Relaxed crystal structures

Ag5Mn4O10 (P1), relaxed in r2SCAN+U:
{"group": "P1", "cell": {"a": 5.189, "b": 6.302, "c": 8.255, "alpha": 67.63, "beta": 105.91, "gamma": 84.59}, "sites": [["Mn", "1a", 0, 0, 0], ["Mn", "1a", 0.0043, 0.491, 1.0012], ["Mn", "1a", 0.2302, 0.0515, 0.4101], ["Mn", "1a", 0.8281, 0.9117, 0.6041], ["Ag", "1a", -0.0818, 0.6299, 0.3183], ["Ag", "1a", 0.5328, 0.4812, 0.5088], ["Ag", "1a", 0.1453, 0.339, 0.6998], ["Ag", "1a", 0.4707, 0.7994, 0.9241], ["Ag", "1a", 0.59, 0.2422, 0.1543], ["O", "1a", 0.2602, 0.0605, 0.1781], ["O", "1a", 0.7597, 0.9507, 0.8069], ["O", "1a", 0.772, 0.2961, 0.9288], ["O", "1a", 0.2103, 0.689, 0.0866], ["O", "1a", 0.9641, 0.354, 0.2421], ["O", "1a", 0.0686, 0.6143, 0.7745], ["O", "1a", 0.9363, 0.8942, 0.405], ["O", "1a", 0.1326, 0.0672, 0.614], ["O", "1a", 0.543, 0.1965, 0.4322], ["O", "1a", 0.5148, 0.7819, 0.5614]]}

MnGeO3 (Fddd), relaxed in r2SCAN+U:
{"group": "Fddd", "origin": 2, "cell": {"a": 6.157, "b": 7.843, "c": 18.119}, "sites": [["Ge", "16g", 0.125, 0.125, 0.7046], ["Mn", "16g", 0.125, 0.125, 0.0531], ["O", "16e", 0.8268, 0.125, 0.125], ["O", "32h", 0.6382, 0.3634, 0.0254]]}
